Relaxed structures from a DFT study of an N dangling bond (backed by three Si) near the interface of Si3N4 on Si(111)

They can include metastable forms and reference structures, such as a clean host or a free molecule. Learned potentials proposed many of the starting structures, and made any amorphous part.

A reaction's end (H26N83Si172, net moment 1 μB), relaxed in HSE06:
281
Lattice="11.5491 0 0 0 13.3358 0 -0.9832 0.6514 26.3475" pbc="T T T"
Si 7.443 6.493 0.441
Si 1.615 3.383 0.495
Si 11.144 6.675 0.484
Si 3.626 6.926 0.563
Si 1.785 10.178 0.627
Si 11.222 0.304 0.731
Si 5.288 3.598 0.687
Si 5.7 10.204 0.695
Si 3.493 0.182 0.765
Si 9.32 10.232 0.917
Si 9.354 3.376 0.991
Si 7.489 0.183 1.144
Si 1.654 5.687 1.184
Si 11.318 9.001 1.23
Si 7.481 8.843 1.38
Si 3.69 9.106 1.44
Si 5.454 5.759 1.52
Si 1.577 12.389 1.485
Si 5.469 12.4 1.54
Si 3.497 2.382 1.562
Si 7.267 2.478 1.599
Si 9.329 5.655 1.6
Si 11.334 2.405 1.718
Si 9.431 12.416 1.795
Si 1.676 5.692 3.66
Si 11.327 9.016 3.695
Si 7.45 8.981 3.779
Si 3.636 9.058 3.8
Si 3.561 2.392 3.905
Si 7.389 2.423 3.935
Si 5.516 5.75 3.88
Si 9.351 5.712 3.931
Si 1.631 12.397 3.854
Si 5.486 12.41 3.878
Si 11.306 2.384 4.023
Si 9.427 12.391 4.074
Si 1.693 7.91 4.525
Si 3.571 4.624 4.63
Si 11.322 4.633 4.649
Si 9.404 7.955 4.612
Si 7.423 11.248 4.592
Si 3.573 11.276 4.604
Si 1.675 1.259 4.738
Si 5.488 1.289 4.704
Si 9.331 1.306 4.743
Si 7.418 4.627 4.714
Si 5.525 7.959 4.666
Si 11.335 11.207 4.678
Si 1.694 7.912 6.918
Si 3.592 11.282 6.944
Si -0.254 4.611 7.012
Si 3.588 4.603 7.015
Si 9.379 7.945 6.974
Si 5.514 7.959 7.018
Si -0.232 11.274 7.015
Si 7.411 11.28 6.963
Si 1.679 1.276 7.081
Si 5.513 1.293 7.052
Si 9.337 1.285 7.089
Si 7.441 4.618 7.053
Si 1.696 10.148 7.708
Si 9.353 10.181 7.706
Si 1.656 3.515 7.849
Si -0.234 6.832 7.753
Si 3.604 6.814 7.797
Si 7.437 6.846 7.785
Si 5.498 10.19 7.792
Si -0.261 13.517 7.837
Si 3.612 13.476 7.797
Si 5.531 3.516 7.862
Si 9.361 3.501 7.861
Si 7.407 13.491 7.863
Si 1.697 10.186 10.026
Si 9.348 10.184 10.026
Si -0.234 6.82 10.098
Si 7.411 6.832 10.131
Si 3.63 13.47 10.127
Si 1.641 3.522 10.224
Si 5.567 3.514 10.246
Si 9.344 3.476 10.235
Si 3.624 6.785 10.164
Si 5.49 10.194 10.151
Si -0.256 13.557 10.205
Si 7.396 13.486 10.254
Si -0.241 9.088 10.696
Si 3.611 2.367 10.841
Si 3.563 9.026 10.84
Si 7.444 9.071 10.829
Si 9.357 5.739 10.867
Si 1.696 12.4 10.875
Si 9.376 12.374 10.886
Si 1.682 5.76 11.012
Si -0.278 2.446 11.13
Si 5.551 5.73 11.114
Si 5.472 12.366 11.114
Si 7.447 2.352 11.168
Si -0.28 9.098 12.974
Si 3.604 2.363 13.136
Si 7.379 9.091 13.141
Si 9.335 5.81 13.18
Si 3.466 9.051 13.151
Si 9.373 12.351 13.205
Si 1.668 12.458 13.207
Si 1.761 5.82 13.396
Si 5.389 12.327 13.546
Si 7.466 2.306 13.639
Si -0.304 2.585 13.563
Si 5.593 5.743 13.557
Si 9.369 8.07 13.836
Si -0.197 11.267 13.898
Si 1.675 1.374 14.045
Si 5.43 8.107 14.02
Si 7.446 11.256 14.016
Si 3.646 4.492 14.104
Si 1.521 8.084 14.085
Si -0.266 5.074 14.226
Si 3.386 11.127 14.183
Si 9.547 1.068 14.32
Si 5.323 1.227 14.353
Si 7.648 4.659 14.364
N 9.697 8.269 15.521
H 7.629 11.057 15.482
N 5.382 8.71 15.634
N 0.151 11.24 15.622
N 1.975 1.447 15.743
N 3.533 3.89 15.698
H 7.113 2.141 15.808
N -0.558 5.894 15.814
N 1.029 8.449 15.779
N 2.999 10.462 15.805
N 9.842 13.584 15.862
N 8.116 4.789 16.039
H 9.283 9.079 15.962
N 4.796 1.25 16.069
H 6.13 8.365 16.232
Si 3.355 2.252 16.321
Si -0.45 7.657 16.312
Si 1.326 10.118 16.326
H 1.532 0.798 16.398
Si 4.297 9.586 16.646
H -0.262 3.207 16.718
Si 9.735 5.019 16.676
Si -0.585 12.397 16.678
N 7.179 2.24 16.818
N 10.306 3.398 16.878
Si 8.762 13.365 17.212
Si 7.127 3.932 17.276
Si 4.04 4.4 17.294
N 7.043 13.014 17.271
Si 5.958 1.153 17.391
H 8.277 7.825 17.385
N 5.65 4.602 17.485
H 3.217 7.648 17.522
H 3.51 12.446 17.587
H 2.014 5.437 17.689
N 5.206 10.596 17.677
N 9.667 11.914 17.67
N 0.65 13.068 17.731
N 3.64 8.528 17.799
N 3.271 2.882 17.895
N 10.819 8.195 17.989
N 0.986 10.414 18.014
N 2.954 5.533 18.052
Si 6.613 11.504 18.052
H 0.285 0.546 18.221
N 9.605 5.824 18.172
Si 9.665 2.714 18.308
N 9.394 1.04 18.443
Si 9.237 7.45 18.433
N 7.846 10.366 18.515
N 3.211 12.173 18.515
N 8.196 3.616 18.651
Si 1.549 11.94 18.716
N 5.136 1.439 19.015
H 10.002 5.359 18.976
Si 0.074 9.333 19.022
Si 9.238 11.201 19.14
H 0.149 3.523 19.204
Si 4.445 11.171 19.188
Si 4.422 8.402 19.317
N 6.082 8.132 19.382
H 7.337 1.081 19.546
Si 3.776 2.569 19.462
N -0.583 2.876 19.462
N 5.881 12.079 19.481
Si 7.378 9.205 19.646
Si 3.096 5.585 19.767
H 1.66 1.735 19.918
N 8.435 7.802 19.912
Si 8.691 0.657 19.951
N 10.354 10.152 19.992
H -0.49 6.915 20.086
Si 7.82 4.193 20.186
N 3.687 7.144 20.152
Si 5.57 13.586 20.173
N 4.092 4.169 20.27
N 6.643 5.428 20.291
N 1.189 8.995 20.329
N 4.091 9.841 20.267
N 8.592 12.32 20.318
Si 6.922 7.039 20.424
N 1.495 11.963 20.446
N 2.453 1.998 20.496
H 10.476 7.103 20.507
N 1.558 6.076 20.584
Si 2.194 7.687 20.841
Si 10.381 3.133 21.037
N 9.32 4.518 20.95
N 9.171 1.801 21.165
N 6.798 3.252 21.233
Si 5.539 4.434 21.214
N 7.186 9.933 21.184
N 4.365 12.938 21.265
Si 1.347 10.473 21.364
N 6.542 0.679 21.565
Si 2.755 12.509 21.619
Si 7.754 11.503 21.701
N 0.377 3.874 21.819
Si 10.195 9.999 21.764
Si 7.606 1.96 21.968
Si 0.719 5.536 21.965
Si 3.756 9.667 22.03
N 6.541 7.347 22.127
Si 2.06 1.983 22.208
N 2.716 10.943 22.347
N 2.708 8.282 22.383
Si 9.446 5.021 22.545
Si 6.603 8.969 22.508
N 0.133 10.37 22.503
N 9.131 11.1 22.581
Si 5.492 13.127 22.563
N -0.774 6.114 22.66
N 9.629 8.641 22.805
N 2.424 13.693 22.754
N 5.208 4.984 22.869
N 5.08 9.561 23.043
N 6.554 11.896 22.997
H 2.707 5.562 23.075
N 0.592 1.893 23.211
N 3.325 2.7 23.259
N 8.074 5.504 23.331
N 1.769 5.885 23.308
N 9.938 3.559 23.386
Si 6.479 6.125 23.364
Si 0.084 3.494 23.508
N 7.798 1.888 23.669
Si 10.498 7.44 23.699
Si 1.988 7.553 23.787
Si 8.909 9.88 23.786
Si 3.296 1.08 24.014
Si 4.401 3.856 23.994
Si 5.959 10.648 24.047
N 4.957 13.895 24.009
N 7.282 9.519 24.066
N 0.434 8.185 24.184
Si 0.172 9.92 24.167
Si 6.345 1.516 24.556
Si 9.112 2.641 24.583
Si 0.587 1.69 24.909
N 5.595 2.977 24.884
N 10.161 10.16 24.924
H 2 11.202 24.925
Si 8.355 5.691 25.009
H 3.918 8.016 24.975
N 0.62 3.473 25.176
H 6.291 3.648 25.203
N 6.741 6.444 25.154
N 9.679 6.856 25.174
N 2.986 7.675 25.181
N 1.117 10.829 25.246
H 4.943 12.242 25.194
H 3.38 5.571 25.313
H 10.128 11.109 25.274
N 2.166 0.983 25.384
N 10.346 1.452 25.362
N 3.888 4.698 25.388
N 5.083 11.246 25.369
N 8.548 4.02 25.596
H 7.641 13.307 25.6
H 8.132 11.277 25.834
N 7.065 0.76 25.863

A reaction's end (H26N83Si172, net moment 1 μB), relaxed in HSE06:
281
Lattice="11.5491 0 0 0 13.3358 0 -0.9832 0.6514 26.3475" pbc="T T T"
Si 1.614 3.39 0.494
Si 7.436 6.503 0.454
Si 11.145 6.686 0.471
Si 3.617 6.924 0.566
Si 1.783 10.183 0.649
Si 11.227 0.313 0.728
Si 5.284 3.6 0.702
Si 5.692 10.208 0.71
Si 3.494 0.189 0.77
Si 9.321 10.235 0.925
Si 9.352 3.385 0.993
Si 7.493 0.187 1.147
Si 1.645 5.689 1.186
Si 11.317 9 1.26
Si 7.477 8.85 1.388
Si 3.685 9.103 1.448
Si 5.446 5.762 1.526
Si 1.576 12.396 1.49
Si 5.469 12.406 1.547
Si 3.489 2.386 1.569
Si 7.266 2.48 1.604
Si 9.328 5.663 1.593
Si 11.33 2.411 1.716
Si 9.436 12.422 1.798
Si 1.673 5.695 3.666
Si 11.326 9.019 3.714
Si 7.45 8.985 3.79
Si 3.637 9.058 3.809
Si 3.558 2.395 3.913
Si 7.388 2.424 3.941
Si 9.354 5.716 3.93
Si 5.514 5.752 3.888
Si 1.631 12.401 3.861
Si 5.486 12.414 3.886
Si 11.307 2.386 4.025
Si 9.428 12.395 4.079
Si 1.693 7.91 4.534
Si 3.567 4.625 4.633
Si 9.4 7.954 4.619
Si 3.571 11.276 4.609
Si 7.423 11.252 4.597
Si 1.672 1.261 4.744
Si 5.486 1.292 4.708
Si 9.331 1.309 4.747
Si 7.418 4.63 4.714
Si 11.319 4.633 4.653
Si 5.524 7.96 4.674
Si 11.334 11.213 4.684
Si 1.693 7.913 6.928
Si -0.255 4.612 7.018
Si 3.588 4.605 7.02
Si 9.379 7.945 6.983
Si 5.514 7.96 7.026
Si -0.233 11.274 7.023
Si 3.591 11.28 6.952
Si 7.412 11.281 6.971
Si 1.678 1.276 7.089
Si 5.512 1.293 7.058
Si 9.337 1.287 7.094
Si 7.442 4.621 7.056
Si 1.69 10.147 7.716
Si 9.351 10.179 7.71
Si -0.235 6.83 7.758
Si 3.602 6.813 7.801
Si 7.435 6.846 7.789
Si 5.496 10.19 7.796
Si -0.264 13.517 7.84
Si 3.609 13.474 7.799
Si 1.654 3.515 7.851
Si 5.529 3.516 7.862
Si 9.359 3.502 7.865
Si 7.405 13.491 7.864
Si 1.688 10.182 10.039
Si 9.348 10.182 10.032
Si -0.233 6.819 10.105
Si 7.414 6.832 10.137
Si 3.628 13.468 10.132
Si 1.644 3.521 10.228
Si 5.567 3.513 10.248
Si 9.345 3.479 10.241
Si 3.624 6.787 10.169
Si 5.492 10.192 10.159
Si -0.257 13.554 10.211
Si 7.397 13.485 10.258
Si -0.255 9.08 10.709
Si 3.609 2.362 10.836
Si 3.556 9.026 10.834
Si 7.441 9.068 10.833
Si 9.353 5.74 10.868
Si 1.69 12.397 10.876
Si 9.371 12.37 10.881
Si 1.681 5.757 11.012
Si -0.281 2.444 11.123
Si 5.548 5.727 11.107
Si 5.469 12.365 11.111
Si 7.444 2.349 11.164
Si -0.282 9.086 12.996
Si 3.606 2.361 13.133
Si 3.471 9.049 13.147
Si 9.349 5.808 13.186
Si 7.392 9.088 13.15
Si 9.379 12.349 13.203
Si 1.667 12.458 13.212
Si 1.77 5.809 13.4
Si 5.394 12.326 13.547
Si 7.469 2.307 13.64
Si -0.299 2.576 13.56
Si 5.594 5.74 13.552
Si 9.358 8.051 13.864
Si -0.203 11.258 13.887
Si 1.668 1.372 14.032
Si 5.43 8.098 14
Si 7.444 11.255 14.01
Si 3.642 4.488 14.091
Si 1.522 8.068 14.068
Si -0.262 5.04 14.202
Si 3.382 11.125 14.169
Si 9.534 1.066 14.298
Si 5.318 1.221 14.339
Si 7.633 4.654 14.338
H 7.626 11.056 15.479
N 9.667 8.225 15.58
N 5.383 8.708 15.62
N 0.144 11.227 15.624
N 1.965 1.454 15.738
N 3.538 3.885 15.693
H 7.114 2.136 15.802
N -0.555 5.877 15.812
N 1.028 8.437 15.784
N 2.997 10.457 15.809
N 9.84 13.581 15.856
N 8.093 4.798 16.03
H 9.351 9.112 15.958
N 4.788 1.242 16.068
H 6.14 8.372 16.208
Si 3.35 2.248 16.309
Si -0.435 7.624 16.295
Si 1.324 10.11 16.315
H 1.537 0.789 16.385
Si 9.714 5.012 16.639
Si 4.299 9.579 16.625
H -0.293 3.191 16.676
Si -0.588 12.397 16.661
N 7.171 2.24 16.812
N 10.283 3.397 16.861
Si 8.762 13.366 17.2
Si 7.113 3.935 17.262
Si 4.036 4.393 17.283
N 7.042 13.013 17.272
Si 5.949 1.154 17.377
N 5.641 4.606 17.509
H 3.233 7.632 17.51
H 8.209 7.891 17.546
H 3.516 12.427 17.576
H 2.009 5.433 17.68
N 5.218 10.574 17.68
N 9.666 11.912 17.667
N 0.647 13.056 17.728
N 3.659 8.511 17.789
N 3.266 2.877 17.891
N 2.949 5.53 18.044
N 10.844 8.176 18.018
N 0.994 10.405 18.017
Si 6.613 11.507 18.04
H 0.299 0.547 18.206
N 9.572 5.816 18.156
Si 9.648 2.717 18.29
N 9.39 1.042 18.435
Si 9.292 7.441 18.415
N 7.849 10.364 18.53
N 3.219 12.159 18.508
N 8.18 3.616 18.644
Si 1.554 11.937 18.706
H 10.022 5.353 18.935
N 5.136 1.434 19.015
Si 0.092 9.339 19.032
Si 9.243 11.214 19.138
H 0.147 3.52 19.166
Si 4.451 11.16 19.177
Si 4.435 8.388 19.297
N -0.596 2.894 19.439
N 6.123 8.116 19.369
H 7.333 1.081 19.54
Si 3.771 2.559 19.453
N 5.887 12.066 19.483
Si 7.34 9.255 19.673
Si 3.095 5.577 19.752
Si 8.691 0.667 19.943
H 1.646 1.746 19.923
N 8.461 7.788 19.998
N 10.348 10.151 20
N 3.713 7.131 20.149
Si 7.797 4.179 20.178
H -0.633 6.977 20.186
Si 5.584 13.583 20.168
N 4.076 4.161 20.274
N 6.614 5.416 20.297
N 1.195 9.002 20.345
N 4.124 9.818 20.264
N 8.595 12.327 20.314
N 1.508 11.966 20.44
N 2.45 1.985 20.496
Si 6.824 7.018 20.472
N 1.549 6.1 20.555
Si 2.212 7.691 20.835
H 9.061 7.894 20.821
N 9.291 4.526 20.94
Si 10.376 3.155 21.012
N 9.173 1.815 21.155
N 6.781 3.239 21.233
Si 5.516 4.413 21.227
N 7.2 9.934 21.211
N 4.375 12.956 21.264
Si 1.364 10.486 21.366
N 6.572 0.656 21.563
Si 2.769 12.514 21.614
Si 7.744 11.543 21.708
N 0.341 3.909 21.794
Si 10.216 10.088 21.777
Si 0.679 5.567 21.922
Si 7.614 1.96 21.971
Si 3.768 9.655 22.031
N 6.528 7.355 22.146
Si 2.08 1.966 22.209
N 2.74 10.94 22.334
N 2.726 8.269 22.38
Si 9.435 5.031 22.532
Si 6.6 8.978 22.541
N 0.151 10.426 22.512
N -0.823 6.185 22.562
N 9.125 11.154 22.592
Si 5.494 13.139 22.567
N 9.616 8.686 22.755
N 2.432 13.682 22.765
N 5.199 4.984 22.874
N 6.539 11.894 23
H 2.627 5.502 23.109
N 5.08 9.559 23.061
N 0.608 1.919 23.194
N 3.338 2.696 23.254
N 8.067 5.515 23.326
N 1.704 5.888 23.293
N 9.95 3.598 23.396
Si 6.467 6.113 23.39
Si 0.098 3.518 23.493
N 7.812 1.901 23.669
Si 10.487 7.473 23.665
Si 1.977 7.549 23.779
Si 8.907 9.913 23.781
Si 3.303 1.08 24.026
Si 4.402 3.852 24.006
N 4.968 13.907 24.009
N 0.428 8.208 24.14
N 7.288 9.534 24.073
Si 5.951 10.659 24.065
Si 0.187 9.943 24.173
Si 6.36 1.525 24.561
Si 9.126 2.664 24.587
Si 0.595 1.712 24.901
N 5.604 2.981 24.883
N 10.167 10.157 24.904
Si 8.36 5.703 25.008
H 3.898 8.003 24.969
H 2.009 11.209 24.955
N 9.684 6.877 25.141
N 0.632 3.49 25.164
H 6.288 3.654 25.225
N 6.74 6.452 25.155
N 2.967 7.658 25.174
H 4.957 12.255 25.216
H 3.387 5.573 25.32
N 1.123 10.834 25.263
H 10.126 11.082 25.31
N 2.168 0.994 25.383
N 10.357 1.47 25.352
N 3.887 4.696 25.393
N 5.073 11.255 25.378
N 8.548 4.035 25.593
H 7.667 13.322 25.606
H 8.146 11.272 25.836
N 7.073 0.763 25.863
